Relaxed structures from a DFT study of BCl adsorbed on Ni(111)

They can include metastable forms and reference structures, such as a clean host or a free molecule. Learned potentials proposed many of the starting structures, and made any amorphous part.

A slab (BClNi64, net moment 38.3 μB), relaxed in rev-vdW-DF2 with the first 32 atoms held:
66
Lattice="9.8909 0 0 -4.9455 8.5658 0 0 0 22.5" pbc="T T F"
Ni 0 0 6
Ni 2.473 0 6
Ni 4.946 0 6
Ni 7.418 0 6
Ni -1.236 2.141 6
Ni 1.236 2.141 6
Ni 3.709 2.141 6
Ni 6.182 2.141 6
Ni -2.473 4.283 6
Ni 0 4.283 6
Ni 2.473 4.283 6
Ni 4.946 4.283 6
Ni -3.709 6.424 6
Ni -1.236 6.424 6
Ni 1.236 6.424 6
Ni 3.709 6.424 6
Ni 0 1.428 8.019
Ni 2.473 1.428 8.019
Ni 4.946 1.428 8.019
Ni 7.418 1.428 8.019
Ni -1.236 3.569 8.019
Ni 1.236 3.569 8.019
Ni 3.709 3.569 8.019
Ni 6.182 3.569 8.019
Ni -2.473 5.71 8.019
Ni 0 5.71 8.019
Ni 2.473 5.71 8.019
Ni 4.946 5.71 8.019
Ni -3.709 7.852 8.019
Ni -1.236 7.852 8.019
Ni 1.236 7.852 8.019
Ni 3.709 7.852 8.019
Ni 1.241 0.711 10.034
Ni 3.713 0.714 10.036
Ni 6.186 0.711 10.033
Ni 8.659 0.708 10.032
Ni 0.007 2.854 10.032
Ni 2.481 2.854 10.032
Ni 4.948 2.854 10.032
Ni 7.421 2.854 10.031
Ni -1.232 4.994 10.033
Ni 1.243 4.997 10.032
Ni 3.713 4.994 10.024
Ni 6.184 4.995 10.032
Ni -2.471 7.134 10.036
Ni 0.007 7.134 10.035
Ni 2.476 7.132 10.032
Ni 4.95 7.131 10.032
Ni -1.231 2.138 12.03
Ni 1.24 2.139 12.03
Ni 3.714 2.129 12.035
Ni 6.189 2.139 12.03
Ni -2.467 4.278 12.03
Ni 0.004 4.279 12.031
Ni -3.695 6.426 12.035
Ni -1.231 6.421 12.032
Ni 1.233 6.426 12.034
Ni -4.941 8.564 12.03
Ni -2.468 8.563 12.032
Ni 0.006 8.563 12.032
Ni 2.478 8.564 12.031
Ni 2.466 4.272 12.072
Ni 4.961 4.274 12.072
Ni 3.715 6.436 12.072
B 3.712 4.995 13.409
Cl 3.712 4.995 15.141

A slab (BClNi64, net moment 38.4 μB), relaxed in rev-vdW-DF2 with the first 32 atoms held:
66
Lattice="9.8909 0 0 -4.9455 8.5658 0 0 0 22.5" pbc="T T F"
Ni 0 0 6
Ni 2.473 0 6
Ni 4.946 0 6
Ni 7.418 0 6
Ni -1.236 2.141 6
Ni 1.236 2.141 6
Ni 3.709 2.141 6
Ni 6.182 2.141 6
Ni -2.473 4.283 6
Ni 0 4.283 6
Ni 2.473 4.283 6
Ni 4.946 4.283 6
Ni -3.709 6.424 6
Ni -1.236 6.424 6
Ni 1.236 6.424 6
Ni 3.709 6.424 6
Ni 0 1.428 8.019
Ni 2.473 1.428 8.019
Ni 4.946 1.428 8.019
Ni 7.418 1.428 8.019
Ni -1.236 3.569 8.019
Ni 1.236 3.569 8.019
Ni 3.709 3.569 8.019
Ni 6.182 3.569 8.019
Ni -2.473 5.71 8.019
Ni 0 5.71 8.019
Ni 2.473 5.71 8.019
Ni 4.946 5.71 8.019
Ni -3.709 7.852 8.019
Ni -1.236 7.852 8.019
Ni 1.236 7.852 8.019
Ni 3.709 7.852 8.019
Ni 1.239 0.712 10.034
Ni 3.717 0.712 10.034
Ni 6.188 0.712 10.031
Ni 8.659 0.712 10.032
Ni 0.004 2.852 10.028
Ni 2.478 2.852 10.033
Ni 4.949 2.853 10.028
Ni 7.423 2.851 10.031
Ni -1.232 4.991 10.034
Ni 1.24 4.995 10.034
Ni 3.714 4.994 10.033
Ni 6.187 4.991 10.034
Ni -2.468 7.135 10.032
Ni 0.007 7.138 10.034
Ni 2.478 7.136 10.028
Ni 4.949 7.137 10.034
Ni 1.239 2.139 12.027
Ni 3.717 2.14 12.028
Ni -2.467 4.29 12.038
Ni 0.005 4.276 12.028
Ni 2.478 4.28 12.031
Ni 4.95 4.276 12.028
Ni -3.704 6.421 12.03
Ni -1.23 6.42 12.03
Ni 1.245 6.423 12.028
Ni 3.712 6.423 12.027
Ni -4.93 8.557 12.038
Ni -2.467 8.563 12.03
Ni -0.003 8.558 12.038
Ni -1.226 2.141 12.081
Ni 6.184 2.14 12.078
Ni 2.478 8.556 12.081
B 7.424 1.424 13.428
Cl 7.426 1.423 15.158
